Relaxed structures from a DFT study of interstitial Cl in amorphous InGaZnO4

They can include metastable forms and reference structures, such as a clean host or a free molecule. Learned potentials proposed many of the starting structures, and made any amorphous part.

A periodic cell (ClGa24In24O96Zn24, charge -1), relaxed in r2SCAN:
169
Lattice="12.9591 0 0 0 12.9591 0 0 0 12.9591" pbc="T T T"
O 7.559 0.429 0.159
O 10.442 0.606 0.175
O 3.339 5.738 0.237
Zn 1.168 10.194 0.174
In 5.372 6.129 0.311
In 10.26 2.636 0.538
Zn 11.287 9.807 0.494
Zn 8.767 8.305 0.761
In 12.032 6.909 0.906
O 0.431 0.967 1.127
O 2.761 9.7 1.124
O 9.746 4.547 1.192
O 7.695 6.782 1.171
Zn 11.827 12.746 1.153
O 12.641 10.968 1.277
O 6.673 2.575 1.525
In 2.521 4.31 1.548
O 10.488 8.333 1.502
In 4.333 11.047 1.553
O 3.467 12.929 1.596
O 6.056 9.59 1.658
O 8.933 11.394 1.671
Ga 7.095 0.838 1.907
O 4.017 2.941 1.975
O 0.866 7.002 2.132
Zn 1.621 12.687 2.11
O 5.622 5.374 2.214
Ga 7.323 10.813 2.293
O 0.634 3.997 2.428
O 6.15 12.283 2.424
O 10.938 2.461 2.535
In 2.268 8.384 2.614
Ga 5.628 3.577 2.664
Ga 3.672 1.361 2.795
O 11.504 6.059 2.894
Ga 7.666 6.306 2.969
O 4.127 7.698 3.03
O 8.468 0.929 3.128
In 12.876 2.113 3.118
In 10.236 4.333 3.229
Ga 12.562 10.903 3.219
Zn 9.793 12.421 3.229
O 11.667 12.525 3.152
Ga 0.383 5.627 3.254
O 1.412 11.215 3.318
O 1.934 1.324 3.461
O 2.904 5.187 3.499
O 8.19 4.633 3.613
Zn 10.614 7.864 3.588
Ga 4.606 6.023 3.803
O 4.193 10.715 3.771
In 5.495 9.028 3.864
O 11.898 9.364 3.926
O 7.382 10.012 3.91
O 5.036 1.33 4.056
O 6.329 6.996 4.085
O 8.805 7.36 4.098
Zn 5.115 12.347 4.411
O 5.427 4.135 4.453
O 1.924 8.87 4.636
O 11.51 3.945 4.927
Ga 2.432 10.801 4.884
In 8.054 1.021 5.099
O 12.92 1.527 5.137
O 0.661 5.772 5.062
O 9.398 12.018 5.167
Zn 7.282 4.456 5.317
Ga 1.77 1.127 5.41
O 3.049 12.605 5.354
Ga 7.475 7.683 5.524
Zn 8.036 10.664 5.549
In 2.443 4.774 5.562
O 11.27 7.204 5.576
O 4.032 6.29 5.685
O 6.694 12.419 5.71
Ga 11.938 5.484 5.84
In 12.88 8.907 5.753
In 4.861 2.559 5.894
O 2.737 2.712 5.85
O 0.634 10.922 5.9
O 7.023 2.572 6.045
O 6.001 8.85 5.993
Zn 11.469 2.287 6.149
In 3.01 8.075 6.328
O 8.662 8.937 6.448
O 9.605 1.428 6.537
O 7.042 6.083 6.518
O 3.379 10.157 6.55
Cl 9.447 4.395 6.699
Ga 10.233 7.988 6.894
Ga 9.94 12.54 6.856
O 1.143 7.978 7.192
O 11.381 9.381 7.243
O 1.397 0.361 7.262
Ga 5.331 6.026 7.316
Ga 0.153 11.887 7.332
O 4.712 1.014 7.428
In 3.358 12.145 7.423
O 4.826 4.199 7.472
Ga 6.285 12.827 7.475
O 12.198 5.479 7.647
Zn 8.073 2.513 7.745
O 2.101 5.111 7.662
O 11.536 12.745 7.664
O 4.301 7.483 7.966
In 5.34 9.437 7.965
O 8.725 11.691 7.969
O 12.417 2.475 8.082
O 5.291 11.48 8.126
Zn 8.115 5.678 8.344
O 9.557 6.989 8.257
Zn 8.598 9.75 8.34
O 7.134 0.993 8.623
Zn 1.337 1.78 8.586
Ga 3.365 4.23 8.639
In 0.825 6.545 8.621
Ga 12.094 4.101 8.816
O 0.152 11.052 9.042
O 6.259 6.103 9.11
Zn 11.896 9.547 9.097
Zn 11.597 1.021 9.233
O 7.986 3.839 9.183
O 7.026 9.118 9.189
O 2.926 2.56 9.254
O 2.729 12.348 9.387
Zn 8.517 -0.001 9.556
In 4.806 1.537 9.551
O 9.829 1.456 9.745
O 12.294 7.715 9.787
O 9.953 9.349 9.834
O 4.113 9.436 9.785
O 10.727 4.4 10.034
O 0.391 4.682 10.09
In 4.042 7.387 10.107
O 3.872 5.18 10.167
In 10.306 7.124 10.195
Ga 1.112 12.065 10.229
Ga 9.317 3.162 10.261
Zn 6.148 4.545 10.274
Zn 7.012 7.602 10.345
O 0.325 0.83 10.397
O 1.993 7.063 10.383
O 5.037 12.898 10.744
O 5.763 2.763 10.839
In 3.856 11.191 10.802
O 8.471 6.515 10.88
O 8.199 11.855 11.119
Ga 9.032 10.174 11.18
Zn 0.508 7.68 11.399
In 2.202 5.097 11.505
Ga 12.031 4.829 11.563
O 1.837 11.283 11.698
O 5.447 7.606 11.751
Zn 6.382 12.436 11.925
O 8.773 3.182 12.012
O 10.807 6.203 12.139
In 0.629 1.935 12.249
O 11.896 3.123 12.25
O 7.951 9.145 12.239
O 6.607 4.839 12.258
O 10.306 10.918 12.287
Zn 6.754 2.826 12.489
O 0.385 5.855 12.47
O 5.131 10.956 12.505
O 2.066 3.312 12.586
In 8.642 5.391 12.64
Zn 6.022 9.252 12.637
O 12.822 8.707 12.801
Ga 9.135 12.31 12.911

A periodic cell (ClGa24In24O96Zn24, charge -1), relaxed in HSE06:
169
Lattice="12.9591 0 0 0 12.9591 0 0 0 12.9591" pbc="T T T"
O 7.534 0.429 0.161
O 10.421 0.608 0.205
O 3.339 5.721 0.222
Zn 1.178 10.184 0.171
In 5.364 6.095 0.278
In 10.281 2.638 0.528
Zn 11.309 9.813 0.482
Zn 8.778 8.294 0.754
In 12.05 6.921 0.895
O 0.429 0.972 1.126
O 9.749 4.53 1.179
O 7.723 6.767 1.175
O 2.747 9.705 1.162
Zn 11.825 12.755 1.169
O 12.655 10.971 1.277
O 6.658 2.576 1.531
In 2.534 4.313 1.542
O 10.507 8.332 1.482
In 4.319 11.045 1.561
O 3.461 12.922 1.611
O 6.029 9.607 1.667
O 8.895 11.405 1.677
Ga 7.094 0.845 1.912
O 4.008 2.938 1.97
O 0.867 7.017 2.138
Zn 1.616 12.695 2.128
O 5.597 5.383 2.191
Ga 7.291 10.826 2.3
O 0.658 4.007 2.419
O 6.137 12.301 2.429
O 10.972 2.481 2.518
Ga 5.612 3.592 2.648
In 2.269 8.382 2.637
Ga 3.67 1.362 2.795
O 11.513 6.054 2.87
Ga 7.687 6.329 2.973
O 8.453 0.934 3.146
In 12.897 2.142 3.114
O 4.118 7.714 3.073
O 11.64 12.497 3.15
In 10.248 4.334 3.209
Ga 0.386 5.631 3.241
Ga 12.557 10.898 3.215
Zn 9.769 12.411 3.236
O 1.394 11.234 3.346
O 1.935 1.333 3.461
O 2.918 5.185 3.497
O 8.222 4.665 3.613
Zn 10.628 7.863 3.583
Ga 4.61 6.031 3.799
O 4.19 10.721 3.778
In 5.484 9.039 3.882
O 11.907 9.364 3.94
O 7.353 10.028 3.915
O 5.012 1.334 4.068
O 6.333 7.002 4.071
O 8.802 7.398 4.093
O 5.436 4.137 4.437
Zn 5.12 12.352 4.41
O 1.918 8.874 4.644
O 11.481 3.955 4.925
Ga 2.425 10.803 4.894
O 0.662 5.738 5.045
In 8.048 1.017 5.109
O 12.935 1.556 5.123
O 9.391 12.01 5.176
Zn 7.287 4.453 5.298
Ga 1.778 1.139 5.409
O 3.037 12.607 5.37
Ga 7.471 7.686 5.519
Zn 8.051 10.646 5.546
In 2.453 4.784 5.556
O 11.272 7.193 5.577
O 4.026 6.302 5.687
O 6.694 12.439 5.718
O 2.749 2.727 5.836
Ga 11.945 5.479 5.834
In 12.881 8.919 5.765
In 4.863 2.564 5.889
O 0.641 10.913 5.934
O 7.016 2.572 6.038
O 6.004 8.847 5.997
Zn 11.47 2.285 6.139
In 3.01 8.082 6.331
O 9.602 1.419 6.52
O 7.04 6.086 6.504
O 8.666 8.92 6.457
O 3.371 10.152 6.549
Cl 9.44 4.384 6.705
Ga 10.237 7.969 6.894
Ga 9.939 12.54 6.855
O 1.145 7.956 7.173
O 11.382 9.356 7.248
O 1.398 0.371 7.264
Ga 5.336 6.031 7.312
Ga 0.158 11.902 7.341
O 4.706 1.027 7.444
In 3.356 12.137 7.419
O 4.82 4.211 7.462
Ga 6.263 12.841 7.472
O 12.208 5.469 7.639
O 11.542 12.763 7.641
Zn 8.059 2.508 7.744
O 2.102 5.112 7.654
O 4.312 7.487 7.968
In 5.352 9.433 7.973
O 8.764 11.672 7.982
O 12.421 2.481 8.095
O 5.284 11.471 8.088
Zn 8.123 5.671 8.32
O 9.568 6.983 8.27
Zn 8.608 9.736 8.351
O 7.149 0.974 8.609
Zn 1.337 1.784 8.59
Ga 3.367 4.239 8.631
In 0.825 6.542 8.61
Ga 12.097 4.106 8.819
O 6.277 6.089 9.101
Zn 11.886 9.548 9.098
O 0.121 11.075 9.054
Zn 11.603 1.019 9.228
O 2.931 2.57 9.248
O 8.003 3.831 9.189
O 7.027 9.107 9.185
O 2.72 12.317 9.373
In 4.779 1.532 9.566
Zn 8.528 12.944 9.55
O 9.838 1.445 9.756
O 12.285 7.708 9.776
O 4.131 9.431 9.79
O 9.947 9.346 9.865
O 10.737 4.381 10.04
O 0.39 4.694 10.089
In 4.028 7.391 10.102
O 3.857 5.192 10.159
In 10.303 7.132 10.205
Ga 1.111 12.063 10.232
Ga 9.331 3.148 10.263
Zn 6.188 4.522 10.258
Zn 7.006 7.584 10.342
O 0.338 0.828 10.418
O 1.989 7.064 10.364
O 5.025 12.88 10.726
O 5.763 2.749 10.829
In 3.847 11.179 10.798
O 8.485 6.544 10.925
O 8.194 11.856 11.13
Ga 9.024 10.179 11.202
Zn 0.492 7.659 11.381
In 2.2 5.096 11.497
Ga 12.038 4.828 11.562
O 1.843 11.262 11.683
O 5.431 7.593 11.751
Zn 6.366 12.418 11.921
O 8.786 3.177 12.01
O 10.829 6.204 12.131
In 0.635 1.939 12.259
O 11.912 3.124 12.251
O 6.622 4.828 12.251
O 7.939 9.165 12.264
O 10.289 10.924 12.308
Zn 6.768 2.812 12.482
O 0.393 5.855 12.467
O 5.104 10.949 12.507
O 2.062 3.317 12.575
In 8.646 5.38 12.646
Zn 6.008 9.247 12.647
O 12.832 8.705 12.786
Ga 9.117 12.318 12.922
